Relaxed structures: I41/a HfGeO4(112) on P63/mmc MoTe2(0001)

1 cell of HfGeO4(112) on 4 of MoTe2(0001), with [11-1] along [1-100]; the film is strained by +3.5% and −1.7% in the plane and −0.7% along its normal. The learned potential PET-MAD placed the film on the substrate, for up to three pairs of terminations. DFT then relaxed up to 6 Å on each side of the interface, with the rest of the substrate held and the rest of the film rigid, and the same atoms of each slab alone.

The interface (14 Ge, 14 Hf, 16 Mo, 56 O and 32 Te atoms), relaxed in r2SCAN+rVV10:
132
Lattice="0 6.1415 0 -7.0916 0 0 0 0 60.48" pbc="T T F"
Te -5.324 1.024 6.97
Te -1.778 1.024 6.97
Te -3.551 4.094 6.97
Te -0.005 4.094 6.97
Mo -3.553 2.048 8.76
Mo -0.007 2.048 8.76
Mo -5.326 5.119 8.76
Mo -1.78 5.119 8.76
Te -5.325 1.024 10.553
Te -1.779 1.024 10.553
Te -3.552 4.094 10.553
Te -0.006 4.094 10.553
Te -3.546 2.047 14.031
Te 0 2.047 14.031
Te -5.319 5.118 14.031
Te -1.773 5.118 14.031
Mo -5.319 1.024 15.827
Mo -1.773 1.024 15.827
Mo -3.546 4.094 15.827
Mo 0 4.094 15.827
Te -3.546 2.047 17.622
Te 0 2.047 17.622
Te -5.319 5.118 17.622
Te -1.773 5.118 17.622
Te -5.319 1.024 21.151
Te -1.773 1.024 21.151
Te -3.546 4.094 21.151
Te 0 4.094 21.151
Mo -3.546 2.047 22.946
Mo 0 2.047 22.946
Mo -5.319 5.118 22.946
Mo -1.773 5.118 22.946
Te -5.319 1.024 24.742
Te -1.773 1.024 24.742
Te -3.546 4.094 24.742
Te 0 4.094 24.742
Te -3.55 2.067 28.243
Te -5.335 5.163 28.223
Te -1.785 5.158 28.246
Te -0.004 2.083 28.255
Mo -5.322 1.048 30.045
Mo -7.088 4.146 30.031
Mo -3.58 4.127 30.013
Mo -1.774 1.058 30.056
Te -7.085 2.117 31.817
Te -3.55 2.095 31.804
Te -5.324 5.15 31.849
Te -1.809 5.117 31.805
O -0.471 0.289 34.198
O -3.207 0.322 34.545
O -4.993 2.708 34.824
O -1.902 2.831 34.935
Ge -3.429 1.907 35.221
Hf -1.698 5.132 35.207
Hf -7.035 1.806 35.287
O -6.899 4.077 35.309
Ge -5.276 4.622 35.736
O -5.588 0.243 36.07
O -3.554 4.473 36.13
O -1.337 0.587 36.497
O -3.734 1.945 37.021
O -6.6 2.159 37.368
O -1.409 4.266 37.42
O -5.439 4.495 37.727
Hf -5.153 0.666 38.096
Hf -3.324 3.647 38.147
Ge -7.005 3.678 38.139
Ge -1.62 0.52 38.223
O -3.207 5.871 38.415
O -0.024 0.056 38.895
O -1.939 2.119 38.93
O -4.81 2.397 39.277
O -0.179 3.758 39.865
O -2.992 4.001 40.222
O -4.931 6.061 40.26
O -1.798 0.245 40.795
Ge -5.13 2.388 41.019
Hf -1.59 2.446 40.986
Hf -6.911 5.504 41.008
Ge -3.369 5.562 40.974
O -6.701 1.567 41.2
O -3.569 1.89 41.733
O -5.509 3.949 41.771
O -1.232 4.194 42.126
O -3.725 5.605 42.71
O -1.385 1.766 43.105
O -6.538 5.848 43.067
O -5.343 2.091 43.639
Ge -6.914 1.266 43.819
Hf -5.135 4.292 43.831
Hf -3.365 1.209 43.852
Ge -1.584 4.235 43.863
O -3.155 3.413 44.044
O -0.023 3.736 44.578
O -1.963 5.795 44.616
O -4.777 6.04 44.971
O -0.179 1.309 45.554
O -2.992 1.552 45.911
O -4.931 3.612 45.949
O -1.798 3.938 46.484
Hf -6.911 3.055 46.696
Ge -3.369 3.113 46.663
Ge -5.13 6.081 46.708
Hf -1.59 6.139 46.675
O -6.701 5.259 46.889
O -3.569 5.582 47.422
O -5.509 1.5 47.46
O -1.232 1.745 47.815
O -3.698 3.112 48.404
O -6.558 3.384 48.755
O -1.391 5.442 48.783
O -5.29 5.776 49.269
Ge -6.88 4.99 49.444
Ge -1.494 1.829 49.541
Hf -5.174 1.862 49.537
Hf -3.352 4.837 49.592
O -3.062 1.01 49.94
O -7.09 1.236 50.256
O -1.91 3.344 50.317
O -4.761 3.563 50.676
O -0.076 4.907 51.168
O -4.94 1.04 51.551
O -2.899 5.277 51.62
Ge -3.214 0.907 51.928
O -1.597 1.441 52.376
Hf -1.47 3.722 52.389
Hf -6.805 0.342 52.457
Ge -5.075 3.595 52.491
O -6.591 2.66 52.783
O -3.503 2.813 52.888
O -5.306 5.186 53.14
O -0.908 5.205 53.504

The strained slab of I41/a HfGeO4(112) alone (14 Ge, 14 Hf and 56 O atoms), relaxed in r2SCAN+rVV10:
84
Lattice="0 6.1415 0 -7.0916 0 0 0 0 33.6" pbc="T T F"
O -0.539 0.369 7.134
O -3.233 0.373 7.504
O -5.022 2.76 7.757
O -1.936 2.902 7.867
Hf -7.07 1.849 8.243
Ge -3.457 1.966 8.152
Hf -1.724 5.222 8.179
O -6.927 4.132 8.267
Ge -5.307 4.666 8.705
O -5.627 0.292 9.029
O -3.585 4.529 9.095
O -1.357 0.652 9.468
O -3.76 2.002 9.966
O -6.622 2.215 10.329
O -1.434 4.328 10.384
O -5.466 4.551 10.693
Hf -5.175 0.724 11.049
Ge -7.032 3.731 11.099
Hf -3.351 3.699 11.101
Ge -1.643 0.574 11.195
O -3.231 5.929 11.376
O -0.046 0.115 11.86
O -1.965 2.177 11.89
O -4.831 2.451 12.237
O -0.204 3.816 12.825
O -3.017 4.059 13.182
O -4.956 6.118 13.22
O -1.823 0.303 13.755
Hf -1.614 2.504 13.946
Ge -3.394 5.619 13.934
Ge -5.155 2.446 13.979
Hf -6.936 5.561 13.967
O -6.726 1.624 14.16
O -3.594 1.948 14.693
O -5.534 4.007 14.731
O -1.257 4.251 15.086
O -3.75 5.662 15.669
O -6.562 5.905 16.026
O -1.41 1.823 16.064
O -5.368 2.149 16.599
Ge -6.939 1.324 16.778
Hf -3.39 1.266 16.811
Hf -5.16 4.35 16.79
Ge -1.609 4.292 16.823
O -3.18 3.47 17.004
O -0.048 3.794 17.537
O -1.988 5.853 17.575
O -4.802 6.098 17.93
O -0.204 1.367 18.513
O -3.017 1.609 18.87
O -4.956 3.669 18.908
O -1.823 3.995 19.443
Hf -1.614 0.054 19.634
Ge -3.394 3.17 19.622
Hf -6.936 3.112 19.656
Ge -5.155 6.138 19.667
O -6.726 5.316 19.848
O -5.534 1.558 20.419
O -3.594 5.64 20.381
O -1.257 1.802 20.774
O -3.723 3.169 21.363
O -6.583 3.442 21.714
O -1.416 5.499 21.742
O -5.315 5.833 22.229
Ge -6.905 5.048 22.403
Hf -5.199 1.919 22.496
Ge -1.519 1.887 22.5
Hf -3.377 4.894 22.551
O -3.087 1.067 22.9
O -0.023 1.293 23.216
O -1.935 3.401 23.276
O -4.785 3.621 23.635
O -0.101 4.965 24.128
O -4.965 1.097 24.511
O -2.924 5.334 24.579
Ge -3.239 0.965 24.887
O -1.622 1.498 25.335
Hf -1.495 3.779 25.349
Hf -6.83 0.4 25.416
Ge -5.1 3.652 25.451
O -6.616 2.717 25.742
O -3.528 2.871 25.848
O -5.331 5.244 26.099
O -0.933 5.262 26.464
